Relaxed structures from a DFT study of interstitial F at the C core of the basal 90° Shockley partial in SiC (P63mc)

They can include metastable forms and reference structures, such as a clean host or a free molecule. Learned potentials proposed many of the starting structures, and made any amorphous part.

The defect in the dipole's cell (C448FSi448, charge +1), relaxed in r2SCAN:
897
Lattice="19.5304 -20.1947 -1.4829 17.7455 20.1947 1.5496 0 0 12.3107" pbc="T T T"
Si 5.301 -2.266 -0.076
C 19.104 -17.97 -0.032
Si 20.901 -17.346 -0.03
C 20.985 -15.452 -0.009
C 15.69 -15.424 -0.013
Si 17.463 -14.801 -0.007
Si 22.776 -14.827 -0.002
C 17.5 -12.907 0.015
C 22.815 -12.922 0.022
Si 15.737 -12.276 0.016
Si 21.041 -12.286 0.021
Si 26.388 -12.312 0.042
C 10.428 -10.418 0.028
C 15.735 -10.395 0.035
C 21.051 -10.391 0.04
C 26.398 -10.396 0.05
Si 13.962 -9.78 0.036
Si 19.272 -9.76 0.042
Si 24.618 -9.747 0.049
C 8.644 -7.959 0.014
C 29.971 -7.822 0.05
Si 10.418 -7.373 0.049
C 31.81 -5.314 0.027
Si 6.913 -4.882 -0.008
Si 28.177 -4.574 0.036
C 6.971 -3.013 -0.039
C 33.733 -2.81 -0.005
C 28.167 -2.601 0.001
Si 31.965 -2.148 -0.022
C 13.938 -7.898 0.054
C 19.248 -7.863 0.061
C 24.614 -7.83 0.064
Si 15.695 -7.259 0.062
Si 21.021 -7.231 0.066
Si 26.397 -7.176 0.065
C 10.409 -5.524 0.08
C 15.64 -5.373 0.085
C 20.965 -5.339 0.087
C 26.381 -5.255 0.08
Si 12.133 -4.827 0.092
Si 17.39 -4.727 0.09
Si 22.736 -4.693 0.094
C 12.069 -2.936 0.137
C 17.272 -2.833 0.111
C 22.618 -2.799 0.124
Si 15.479 -2.219 0.12
Si 20.793 -2.187 0.117
Si 26.224 -2.075 0.132
C 15.251 -0.332 0.141
C 20.576 -0.303 0.135
Si 18.773 0.324 0.122
Si 10.303 -2.436 0.203
Si 13.432 0.283 0.188
Si 24.049 0.369 0.194
C 25.842 -0.22 0.3
C 9.868 -0.6 0.554
C 8.291 -0.577 1.143
C 29.621 -0.194 1.303
C 2.917 -0.321 1.426
Si 4.734 0.291 1.39
Si 31.411 0.387 1.426
C 4.933 2.181 1.439
Si 6.769 2.769 1.446
Si 18.245 -17.332 1.51
C 23.657 -15.472 1.534
C 18.33 -15.441 1.529
Si 14.834 -14.777 1.53
Si 20.111 -14.812 1.534
Si 7.761 -7.366 1.549
C 7.77 -5.511 1.537
C 4.418 -2.884 1.47
C 30.997 -2.757 1.53
Si 7.868 -2.412 1.472
Si 2.697 -2.217 1.465
Si 34.665 -2.184 1.528
Si 29.207 -2.05 1.5
C 34.878 -0.291 1.491
Si 36.68 0.334 1.505
C 31.587 2.275 1.499
Si 33.361 2.882 1.513
Si 28.168 3.019 1.526
C 6.82 4.675 1.493
C 28.18 4.868 1.542
Si 29.95 5.449 1.54
C 8.636 7.221 1.547
C 12.206 9.782 1.547
Si 10.429 10.443 1.539
Si 15.776 10.41 1.549
C 15.797 12.311 1.53
C 21.092 12.277 1.539
Si 17.58 12.932 1.53
Si 22.861 12.874 1.543
Si 12.24 12.978 1.527
C 22.892 14.749 1.524
C 17.639 14.824 1.51
Si 19.427 15.449 1.508
Si 14.095 15.487 1.504
C 19.548 17.347 1.478
Si 17.804 17.995 1.475
C 14.858 -12.894 1.551
C 20.152 -12.913 1.556
C 25.488 -12.944 1.574
Si 13.093 -12.274 1.553
Si 18.383 -12.283 1.557
Si 23.711 -12.294 1.567
C 13.088 -10.407 1.571
C 18.388 -10.393 1.576
C 23.724 -10.389 1.583
Si 11.313 -9.814 1.572
Si 16.613 -9.765 1.578
Si 21.941 -9.754 1.583
Si 27.29 -9.743 1.592
C 11.301 -7.952 1.586
C 16.586 -7.874 1.597
C 21.926 -7.85 1.602
C 27.294 -7.817 1.6
Si 13.052 -7.302 1.597
Si 18.351 -7.243 1.603
Si 23.705 -7.209 1.606
Si 29.077 -7.167 1.588
C 13.015 -5.425 1.624
C 18.292 -5.354 1.624
C 23.663 -5.31 1.627
C 29.09 -5.234 1.576
Si 9.531 -4.94 1.619
Si 14.75 -4.753 1.63
Si 20.052 -4.714 1.63
Si 30.922 -4.657 1.563
Si 25.444 -4.645 1.63
C 10.513 2.083 1.64
C 15.943 2.204 1.637
C 21.252 2.229 1.642
C 26.432 2.389 1.638
Si 12.308 2.776 1.633
Si 17.708 2.84 1.632
Si 22.99 2.875 1.643
C 12.239 4.676 1.593
C 17.618 4.728 1.606
C 22.923 4.759 1.61
Si 8.625 5.292 1.551
Si 14.025 5.337 1.595
Si 19.383 5.366 1.605
Si 24.666 5.428 1.597
C 13.993 7.243 1.574
C 19.34 7.258 1.583
C 24.643 7.298 1.58
C 29.955 7.319 1.561
Si 12.205 7.87 1.563
Si 17.56 7.882 1.576
Si 22.869 7.89 1.581
Si 28.18 7.917 1.565
C 17.55 9.772 1.557
C 22.854 9.762 1.566
Si 21.085 10.392 1.559
Si 26.395 10.371 1.571
C 9.535 -3.112 1.697
C 14.646 -2.858 1.658
C 19.932 -2.821 1.652
C 25.35 -2.746 1.668
Si 12.865 -2.262 1.682
Si 18.126 -2.201 1.651
Si 23.487 -2.157 1.667
C 17.922 -0.315 1.661
C 23.22 -0.279 1.718
Si 16.113 0.313 1.67
Si 21.422 0.338 1.677
C 12.579 -0.376 1.755
Si 10.71 0.189 1.937
Si 26.624 0.543 1.883
Si 7.477 0.202 2.773
Si 28.833 0.548 2.807
C 5.61 -0.365 2.893
C 19.104 -17.969 3.047
Si 20.9 -17.345 3.049
C 6.996 -2.99 3.017
Si 5.318 -2.26 2.992
C 32.236 -0.262 2.979
Si 2.064 0.321 2.971
Si 34.034 0.35 3.025
C 7.684 2.102 2.971
C 2.24 2.212 2.989
C 29.009 2.395 3.043
Si 4.052 2.827 2.985
Si 30.768 2.943 3.046
Si 5.928 5.335 3.033
C 14.972 14.843 3.047
Si 16.773 15.466 3.044
C 16.891 17.364 3.02
C 20.985 -15.451 3.07
C 15.69 -15.424 3.065
Si 17.463 -14.801 3.071
Si 22.776 -14.826 3.077
C 17.5 -12.907 3.092
C 22.816 -12.922 3.101
Si 15.737 -12.277 3.094
Si 21.041 -12.286 3.1
Si 26.387 -12.308 3.12
C 10.428 -10.419 3.107
C 15.736 -10.396 3.113
C 21.051 -10.391 3.118
C 26.397 -10.393 3.128
Si 13.963 -9.781 3.114
Si 19.272 -9.76 3.119
Si 24.617 -9.745 3.126
C 8.646 -7.959 3.092
C 13.94 -7.9 3.133
C 19.248 -7.863 3.139
C 24.613 -7.829 3.142
C 29.971 -7.821 3.128
Si 10.418 -7.367 3.125
Si 15.696 -7.26 3.14
Si 21.021 -7.231 3.144
Si 26.397 -7.175 3.143
C 31.81 -5.314 3.105
Si 6.923 -4.865 3.06
Si 28.177 -4.574 3.113
C 33.733 -2.81 3.073
C 28.167 -2.6 3.079
Si 31.965 -2.148 3.056
C 34.206 2.24 3.05
Si 9.541 2.704 3.119
C 9.528 4.634 3.105
C 14.941 4.715 3.14
C 20.279 4.737 3.148
C 25.547 4.83 3.137
C 30.813 4.816 3.074
Si 11.322 5.307 3.12
Si 16.716 5.358 3.139
Si 22.034 5.38 3.145
Si 27.302 5.464 3.092
C 11.311 7.227 3.103
C 16.673 7.255 3.118
C 21.997 7.265 3.123
C 27.295 7.325 3.103
Si 9.531 7.875 3.086
Si 14.888 7.879 3.109
Si 20.221 7.882 3.119
Si 25.52 7.907 3.115
C 9.537 9.794 3.078
C 14.882 9.776 3.091
C 20.205 9.765 3.1
C 25.509 9.768 3.111
Si 13.105 10.422 3.083
Si 18.437 10.404 3.093
Si 23.734 10.378 3.103
C 13.125 12.332 3.068
C 18.453 12.299 3.072
C 23.733 12.251 3.086
Si 14.917 12.948 3.065
Si 20.227 12.914 3.073
C 20.28 14.803 3.053
Si 22.056 15.413 3.054
C 10.409 -5.516 3.152
C 15.642 -5.374 3.163
C 20.966 -5.339 3.164
C 26.381 -5.255 3.158
Si 12.135 -4.824 3.166
Si 17.392 -4.728 3.167
Si 22.736 -4.693 3.172
C 12.076 -2.934 3.21
C 17.276 -2.834 3.189
C 22.619 -2.799 3.201
Si 10.31 -2.422 3.247
Si 15.485 -2.218 3.196
Si 20.794 -2.187 3.194
Si 26.224 -2.075 3.21
C 15.264 -0.33 3.218
C 20.58 -0.304 3.211
Si 18.779 0.324 3.197
C 13.256 2.177 3.179
C 18.612 2.216 3.174
C 23.868 2.259 3.189
Si 15.032 2.826 3.169
Si 20.363 2.852 3.175
Si 25.572 2.968 3.175
Si 13.446 0.287 3.254
Si 24.048 0.368 3.272
C 25.841 -0.22 3.378
C 9.88 -0.59 3.534
C 8.302 -0.562 4.199
C 29.621 -0.194 4.381
C 4.428 -2.879 4.541
Si 7.88 -2.398 4.536
Si 2.704 -2.215 4.539
C 2.929 -0.32 4.5
Si 4.756 0.292 4.458
Si 31.41 0.387 4.504
C 4.941 2.182 4.515
Si 6.779 2.771 4.519
C 18.002 19.891 4.528
Si 18.244 -17.332 4.588
C 23.66 -15.473 4.612
C 18.329 -15.441 4.607
Si 14.834 -14.777 4.607
Si 20.11 -14.812 4.612
C 14.858 -12.894 4.629
C 20.152 -12.913 4.634
Si 13.092 -12.274 4.631
Si 18.383 -12.283 4.635
Si 23.713 -12.295 4.645
C 13.088 -10.406 4.649
Si 11.313 -9.812 4.649
Si 7.763 -7.36 4.623
C 7.774 -5.502 4.61
Si 30.922 -4.657 4.641
C 30.997 -2.757 4.608
Si 34.665 -2.184 4.606
Si 29.207 -2.05 4.578
C 34.878 -0.29 4.57
Si 36.68 0.334 4.584
C 31.587 2.275 4.577
Si 33.361 2.882 4.591
Si 28.167 3.019 4.603
C 6.823 4.679 4.569
C 28.18 4.868 4.62
Si 8.623 5.31 4.62
Si 29.95 5.449 4.618
C 8.635 7.233 4.622
C 29.955 7.319 4.639
Si 12.208 7.877 4.639
Si 28.18 7.917 4.643
C 12.207 9.786 4.624
C 17.55 9.773 4.634
C 22.854 9.762 4.644
Si 10.429 10.445 4.617
Si 15.776 10.413 4.626
Si 21.086 10.393 4.636
Si 26.396 10.372 4.649
C 15.797 12.313 4.608
C 21.095 12.28 4.616
Si 17.58 12.932 4.607
Si 22.865 12.879 4.62
Si 12.24 12.979 4.605
C 17.638 14.825 4.588
C 22.9 14.756 4.6
Si 19.426 15.45 4.586
Si 14.095 15.487 4.582
C 19.545 17.347 4.559
Si 17.802 17.996 4.555
C 25.49 -12.946 4.653
C 18.388 -10.393 4.654
C 23.725 -10.389 4.661
Si 16.613 -9.765 4.656
Si 21.941 -9.754 4.661
Si 27.289 -9.743 4.67
C 11.301 -7.948 4.663
C 16.586 -7.874 4.676
C 21.926 -7.851 4.68
C 27.294 -7.816 4.678
Si 13.053 -7.301 4.674
Si 18.351 -7.243 4.681
Si 23.705 -7.209 4.684
Si 29.077 -7.167 4.666
C 13.017 -5.424 4.7
C 18.293 -5.354 4.702
C 23.663 -5.31 4.705
C 29.09 -5.234 4.654
Si 9.535 -4.927 4.689
Si 14.752 -4.753 4.706
Si 20.053 -4.714 4.708
Si 25.444 -4.645 4.708
C 14.651 -2.857 4.734
C 19.934 -2.821 4.73
C 25.349 -2.746 4.746
Si 18.13 -2.201 4.728
Si 23.486 -2.157 4.745
C 17.933 -0.315 4.737
Si 16.134 0.315 4.739
C 10.52 2.096 4.688
C 15.954 2.207 4.711
C 21.251 2.229 4.72
C 26.432 2.389 4.716
Si 12.319 2.787 4.698
Si 17.715 2.843 4.708
Si 22.99 2.875 4.722
C 12.244 4.684 4.668
C 17.622 4.73 4.683
C 22.923 4.759 4.688
Si 14.03 5.344 4.671
Si 19.386 5.367 4.682
Si 24.665 5.428 4.675
C 13.995 7.248 4.651
C 19.342 7.259 4.66
C 24.643 7.298 4.658
Si 17.562 7.884 4.653
Si 22.869 7.89 4.659
C 9.549 -3.094 4.758
Si 12.872 -2.259 4.75
C 12.594 -0.367 4.82
C 23.219 -0.28 4.797
Si 21.421 0.338 4.756
Si 10.716 0.196 4.912
Si 26.624 0.543 4.96
Si 7.5 0.209 5.845
Si 28.833 0.548 5.885
C 5.626 -0.362 5.969
Si 2.071 0.321 6.045
C 7.704 2.112 6.045
C 19.104 -17.97 6.124
Si 20.901 -17.345 6.125
C 20.986 -15.452 6.147
C 15.69 -15.424 6.143
Si 17.463 -14.801 6.149
Si 6.925 -4.862 6.132
C 7.002 -2.987 6.085
Si 5.325 -2.257 6.064
Si 31.964 -2.148 6.134
C 32.236 -0.262 6.056
Si 34.034 0.35 6.102
C 2.243 2.212 6.066
C 34.206 2.24 6.128
C 29.009 2.394 6.121
Si 4.057 2.826 6.061
Si 30.768 2.943 6.123
Si 5.932 5.332 6.111
C 13.124 12.333 6.146
Si 14.917 12.948 6.144
C 14.972 14.843 6.125
C 20.283 14.805 6.13
Si 22.061 15.417 6.129
Si 16.773 15.466 6.122
C 16.89 17.364 6.098
Si 22.777 -14.828 6.154
C 17.5 -12.907 6.17
C 22.816 -12.923 6.178
Si 15.737 -12.276 6.171
Si 21.042 -12.286 6.177
Si 26.389 -12.312 6.198
C 10.428 -10.418 6.184
C 15.735 -10.395 6.191
C 21.052 -10.391 6.196
C 26.399 -10.395 6.205
Si 13.963 -9.78 6.192
Si 19.272 -9.76 6.197
Si 24.618 -9.747 6.204
C 8.646 -7.956 6.168
C 13.939 -7.898 6.212
C 19.248 -7.863 6.217
C 24.614 -7.83 6.22
C 29.971 -7.821 6.206
Si 10.418 -7.364 6.199
Si 15.695 -7.259 6.218
Si 21.021 -7.231 6.222
Si 26.397 -7.176 6.221
C 10.409 -5.51 6.226
C 15.641 -5.372 6.242
C 20.966 -5.339 6.243
C 26.381 -5.255 6.236
C 31.81 -5.314 6.183
Si 12.137 -4.822 6.241
Si 17.392 -4.728 6.245
Si 28.177 -4.574 6.191
C 33.733 -2.81 6.151
C 28.167 -2.601 6.157
C 13.278 2.191 6.244
Si 9.559 2.758 6.156
Si 15.048 2.837 6.241
C 9.531 4.664 6.166
C 14.949 4.725 6.216
C 20.279 4.738 6.226
C 25.547 4.83 6.215
C 30.813 4.817 6.152
Si 11.33 5.326 6.192
Si 16.722 5.363 6.215
Si 22.034 5.38 6.223
Si 27.302 5.464 6.17
C 11.314 7.238 6.179
C 16.676 7.259 6.195
C 21.996 7.266 6.201
C 27.295 7.325 6.181
Si 9.531 7.876 6.164
Si 14.892 7.886 6.186
Si 20.221 7.883 6.197
Si 25.52 7.908 6.193
C 9.536 9.795 6.157
C 14.883 9.78 6.168
C 20.206 9.766 6.178
C 25.509 9.769 6.188
Si 13.105 10.424 6.161
Si 18.437 10.405 6.17
Si 23.735 10.38 6.181
C 18.454 12.3 6.15
C 23.736 12.254 6.163
Si 20.229 12.916 6.151
Si 22.736 -4.693 6.25
C 12.082 -2.931 6.281
C 17.277 -2.834 6.267
C 22.619 -2.799 6.28
Si 10.325 -2.413 6.309
Si 15.488 -2.219 6.272
Si 20.793 -2.187 6.273
Si 26.224 -2.075 6.287
C 15.291 -0.33 6.284
C 20.578 -0.304 6.292
Si 13.506 0.301 6.294
Si 18.776 0.325 6.279
Si 24.048 0.369 6.35
C 18.609 2.217 6.255
C 23.868 2.259 6.267
Si 20.362 2.852 6.254
Si 25.572 2.969 6.253
C 25.841 -0.22 6.456
C 9.908 -0.581 6.576
C 8.321 -0.568 7.277
C 29.621 -0.194 7.459
Si 4.758 0.29 7.532
C 4.43 -2.881 7.614
Si 7.88 -2.402 7.602
Si 2.705 -2.216 7.614
C 2.933 -0.321 7.576
C 34.879 -0.29 7.646
Si 10.962 0.381 7.642
Si 31.41 0.387 7.581
C 4.946 2.179 7.591
Si 6.788 2.761 7.595
C 6.829 4.67 7.649
C 19.549 17.348 7.634
Si 17.805 17.996 7.631
C 18.006 19.892 7.604
Si 18.245 -17.332 7.665
C 23.661 -15.475 7.688
C 18.329 -15.441 7.684
Si 14.834 -14.777 7.685
Si 20.111 -14.812 7.689
C 14.857 -12.893 7.707
C 20.152 -12.913 7.712
C 25.49 -12.948 7.73
Si 13.092 -12.273 7.709
Si 18.383 -12.283 7.713
Si 23.713 -12.296 7.722
C 13.087 -10.405 7.726
C 18.388 -10.393 7.732
C 23.725 -10.39 7.739
Si 11.312 -9.81 7.726
Si 16.613 -9.765 7.733
Si 21.942 -9.755 7.739
Si 27.29 -9.744 7.748
C 11.3 -7.945 7.739
Si 7.763 -7.362 7.699
Si 29.077 -7.167 7.744
C 7.774 -5.504 7.684
C 29.09 -5.234 7.732
Si 30.921 -4.657 7.719
C 30.997 -2.757 7.686
Si 34.665 -2.184 7.683
Si 29.207 -2.05 7.656
Si 36.681 0.334 7.66
C 10.587 2.218 7.675
C 31.587 2.275 7.655
Si 33.36 2.882 7.669
Si 28.167 3.019 7.681
C 12.266 4.726 7.742
C 28.18 4.868 7.698
Si 8.63 5.297 7.702
Si 14.045 5.364 7.749
Si 29.949 5.45 7.696
C 8.639 7.224 7.704
C 14.003 7.26 7.728
C 19.341 7.258 7.738
C 24.643 7.299 7.736
C 29.955 7.32 7.717
Si 12.21 7.877 7.719
Si 17.562 7.884 7.732
Si 22.869 7.891 7.737
Si 28.18 7.918 7.721
C 12.207 9.786 7.703
C 17.55 9.774 7.713
C 22.854 9.763 7.721
Si 10.429 10.445 7.696
Si 15.776 10.413 7.705
Si 21.087 10.394 7.714
Si 26.396 10.374 7.726
C 15.797 12.313 7.686
C 21.096 12.281 7.694
Si 17.581 12.933 7.685
Si 22.866 12.88 7.697
Si 12.24 12.979 7.683
C 17.64 14.825 7.665
C 22.902 14.758 7.676
Si 14.095 15.487 7.66
Si 19.428 15.45 7.663
C 16.586 -7.873 7.754
C 21.927 -7.851 7.757
C 27.294 -7.817 7.756
Si 13.051 -7.299 7.753
Si 18.351 -7.243 7.759
Si 23.705 -7.209 7.762
C 13.013 -5.418 7.779
C 18.292 -5.354 7.781
C 23.663 -5.31 7.782
Si 9.534 -4.932 7.763
Si 14.75 -4.751 7.784
Si 20.053 -4.714 7.786
Si 25.444 -4.645 7.786
C 9.548 -3.09 7.823
C 14.644 -2.852 7.812
C 19.932 -2.82 7.809
C 25.349 -2.746 7.823
Si 12.865 -2.258 7.819
Si 18.126 -2.2 7.808
Si 23.486 -2.157 7.823
C 17.922 -0.314 7.821
Si 16.117 0.316 7.829
Si 21.421 0.338 7.835
C 15.944 2.208 7.794
C 21.251 2.229 7.799
C 26.432 2.389 7.794
Si 17.71 2.842 7.789
Si 12.362 2.856 7.757
Si 22.99 2.875 7.8
C 17.619 4.73 7.762
C 22.923 4.759 7.766
Si 19.385 5.367 7.761
Si 24.665 5.428 7.752
C 12.648 -0.351 7.851
C 23.219 -0.279 7.875
Si 26.624 0.543 8.038
Si 7.47 0.18 8.936
F 10.053 0.317 9.017
Si 28.833 0.548 8.962
Si 5.317 -2.268 9.142
C 5.617 -0.373 9.05
C 32.236 -0.262 9.134
Si 2.069 0.32 9.121
C 7.705 2.08 9.127
C 2.244 2.211 9.142
Si 4.058 2.824 9.137
C 19.104 -17.97 9.201
Si 20.901 -17.346 9.202
C 20.986 -15.452 9.224
C 15.69 -15.424 9.22
Si 17.463 -14.801 9.226
Si 22.777 -14.828 9.23
C 17.499 -12.907 9.248
Si 15.736 -12.276 9.249
C 8.644 -7.955 9.246
Si 6.923 -4.875 9.206
C 6.998 -3 9.155
C 33.733 -2.81 9.228
C 28.167 -2.601 9.234
Si 31.965 -2.148 9.211
Si 34.034 0.35 9.179
C 34.206 2.24 9.205
C 29.009 2.395 9.198
Si 30.768 2.943 9.201
C 30.813 4.817 9.229
Si 5.933 5.33 9.188
Si 27.302 5.464 9.248
Si 9.532 7.872 9.244
C 9.537 9.792 9.235
C 14.883 9.779 9.248
Si 13.105 10.423 9.24
Si 18.437 10.404 9.249
C 13.125 12.333 9.224
C 18.454 12.3 9.228
C 23.735 12.254 9.241
Si 14.917 12.948 9.222
Si 20.229 12.915 9.228
C 14.972 14.843 9.202
C 20.283 14.805 9.206
Si 22.061 15.415 9.204
Si 16.773 15.466 9.2
C 16.891 17.364 9.175
C 22.816 -12.923 9.255
Si 21.042 -12.287 9.255
Si 26.39 -12.315 9.275
C 10.428 -10.417 9.261
C 15.735 -10.395 9.268
C 21.052 -10.391 9.274
C 26.399 -10.397 9.283
Si 13.962 -9.779 9.269
Si 19.272 -9.76 9.275
Si 24.619 -9.748 9.282
C 13.938 -7.898 9.288
C 19.248 -7.863 9.294
C 24.614 -7.831 9.297
C 29.971 -7.822 9.283
Si 10.417 -7.364 9.278
Si 15.695 -7.258 9.295
Si 21.021 -7.231 9.299
Si 26.398 -7.176 9.299
C 10.404 -5.507 9.307
C 15.639 -5.371 9.319
C 20.966 -5.339 9.32
C 26.381 -5.256 9.313
C 31.81 -5.315 9.261
Si 12.133 -4.819 9.321
Si 17.39 -4.726 9.323
Si 22.736 -4.693 9.328
Si 28.177 -4.574 9.269
C 17.27 -2.831 9.345
C 13.242 2.191 9.331
C 18.608 2.217 9.333
C 23.868 2.259 9.345
Si 9.573 2.696 9.254
Si 15.029 2.83 9.328
Si 20.361 2.852 9.332
Si 25.572 2.969 9.33
C 9.542 4.624 9.255
C 14.942 4.719 9.296
C 20.278 4.737 9.305
C 25.547 4.83 9.292
Si 11.331 5.313 9.277
Si 16.718 5.36 9.296
Si 22.033 5.38 9.3
C 11.313 7.229 9.259
C 16.674 7.256 9.274
C 21.996 7.265 9.278
C 27.295 7.325 9.258
Si 14.89 7.884 9.268
Si 20.221 7.882 9.275
Si 25.52 7.908 9.271
C 20.206 9.766 9.255
C 25.51 9.77 9.266
Si 23.735 10.38 9.258
C 12.059 -2.908 9.365
C 22.618 -2.799 9.357
Si 10.273 -2.493 9.417
Si 15.476 -2.215 9.355
Si 20.793 -2.187 9.351
Si 26.224 -2.075 9.365
C 15.245 -0.327 9.376
C 20.576 -0.303 9.369
Si 13.426 0.305 9.415
Si 18.774 0.325 9.358
Si 24.048 0.369 9.428
C 25.842 -0.22 9.534
C 9.647 -0.838 10.172
C 8.194 -0.631 10.461
C 29.621 -0.194 10.536
Si 4.747 0.287 10.618
Si 18.245 -17.332 10.742
C 4.428 -2.884 10.695
Si 7.812 -2.476 10.724
Si 2.703 -2.218 10.693
Si 29.207 -2.05 10.733
C 2.926 -0.323 10.653
C 34.879 -0.291 10.724
Si 36.681 0.333 10.737
Si 31.411 0.387 10.659
C 4.943 2.176 10.668
C 31.587 2.275 10.732
Si 6.784 2.759 10.676
Si 33.361 2.882 10.746
C 6.827 4.668 10.724
C 17.64 14.825 10.742
Si 19.428 15.449 10.74
Si 14.095 15.487 10.738
C 19.549 17.347 10.71
Si 17.805 17.995 10.708
C 18.006 19.891 10.681
C 23.66 -15.474 10.765
C 18.329 -15.441 10.762
Si 14.834 -14.777 10.763
Si 20.111 -14.812 10.767
C 14.857 -12.893 10.784
C 20.152 -12.913 10.789
C 25.49 -12.948 10.806
Si 13.092 -12.273 10.786
Si 18.383 -12.283 10.79
Si 23.712 -12.295 10.799
C 13.087 -10.406 10.804
C 18.388 -10.393 10.809
C 23.725 -10.39 10.816
Si 11.312 -9.811 10.803
Si 16.613 -9.765 10.811
Si 21.942 -9.755 10.816
Si 27.29 -9.745 10.825
C 11.299 -7.947 10.816
C 16.586 -7.873 10.831
C 21.926 -7.851 10.835
C 27.295 -7.818 10.833
Si 7.758 -7.367 10.78
Si 13.05 -7.3 10.829
Si 18.351 -7.243 10.836
Si 23.705 -7.209 10.84
Si 29.077 -7.168 10.821
C 7.764 -5.508 10.769
C 29.09 -5.234 10.809
Si 30.922 -4.658 10.796
C 30.997 -2.757 10.763
Si 34.666 -2.184 10.761
Si 28.168 3.02 10.759
C 12.236 4.673 10.826
C 17.618 4.728 10.84
C 22.923 4.759 10.843
C 28.18 4.868 10.775
Si 8.631 5.285 10.782
Si 14.025 5.337 10.829
Si 19.383 5.366 10.838
Si 24.665 5.428 10.83
Si 29.949 5.45 10.773
C 8.639 7.216 10.78
C 13.993 7.243 10.806
C 19.34 7.258 10.816
C 24.643 7.298 10.813
C 29.955 7.32 10.794
Si 12.206 7.871 10.798
Si 17.561 7.882 10.811
Si 22.869 7.89 10.814
Si 28.18 7.918 10.798
C 12.206 9.782 10.781
C 17.55 9.772 10.79
C 22.854 9.762 10.799
Si 10.429 10.443 10.774
Si 15.776 10.412 10.784
Si 21.086 10.393 10.792
Si 26.396 10.374 10.804
C 15.798 12.312 10.764
C 21.094 12.279 10.771
Si 17.581 12.932 10.763
Si 22.864 12.877 10.774
Si 12.24 12.978 10.761
C 22.899 14.755 10.753
C 13.011 -5.419 10.855
C 18.291 -5.353 10.857
C 23.663 -5.31 10.86
Si 9.529 -4.958 10.861
Si 14.748 -4.751 10.863
Si 20.052 -4.714 10.863
Si 25.444 -4.645 10.863
C 14.639 -2.855 10.89
C 19.93 -2.82 10.886
C 25.349 -2.746 10.901
Si 12.856 -2.26 10.919
Si 18.124 -2.2 10.885
Si 23.486 -2.157 10.901
C 17.917 -0.314 10.896
Si 16.108 0.314 10.906
Si 21.421 0.338 10.912
C 10.506 2.061 10.882
C 15.939 2.206 10.872
C 21.251 2.229 10.876
C 26.432 2.389 10.871
Si 12.305 2.772 10.869
Si 17.706 2.84 10.867
Si 22.99 2.875 10.877
C 9.514 -3.127 10.953
C 12.552 -0.376 10.983
C 23.219 -0.279 10.952
Si 26.625 0.543 11.116
Si 10.711 0.176 11.3
Si 28.833 0.548 12.04
C 5.585 -0.371 12.144
Si 7.425 0.192 12.05
C 32.237 -0.262 12.211
Si 2.066 0.32 12.201
C 7.674 2.092 12.214
C 2.242 2.211 12.219
Si 4.055 2.824 12.215
Si 34.034 0.35 12.257
C 34.206 2.24 12.283
C 29.01 2.395 12.276
Si 30.768 2.943 12.279
C 9.528 4.622 12.341
C 30.813 4.817 12.307
Si 5.931 5.331 12.265
Si 27.302 5.464 12.325
C 11.311 7.222 12.337
C 27.295 7.325 12.335
Si 9.531 7.868 12.321
Si 14.886 7.877 12.344
Si 25.52 7.908 12.348
C 9.536 9.79 12.312
C 14.882 9.775 12.324
C 20.205 9.765 12.333
C 25.509 9.769 12.343
Si 13.105 10.421 12.317
Si 18.437 10.403 12.326
Si 23.734 10.377 12.336
C 13.125 12.331 12.302
C 18.453 12.299 12.305
C 23.732 12.251 12.319
Si 14.917 12.947 12.299
Si 20.228 12.914 12.306
C 14.972 14.843 12.28
C 20.282 14.803 12.284
Si 22.06 15.411 12.285
Si 16.773 15.466 12.277
C 16.891 17.363 12.252
C 13.248 2.172 12.417
C 18.608 2.216 12.409
C 23.869 2.259 12.422
Si 9.534 2.692 12.368
Si 15.025 2.824 12.406
Si 20.361 2.851 12.409
Si 25.572 2.969 12.408
C 14.937 4.713 12.374
C 20.278 4.737 12.382
C 25.547 4.83 12.37
Si 11.321 5.3 12.357
Si 16.714 5.357 12.373
Si 22.033 5.38 12.378
C 16.672 7.254 12.351
C 21.996 7.265 12.356
Si 20.221 7.882 12.352
C 18.003 19.891 13.759
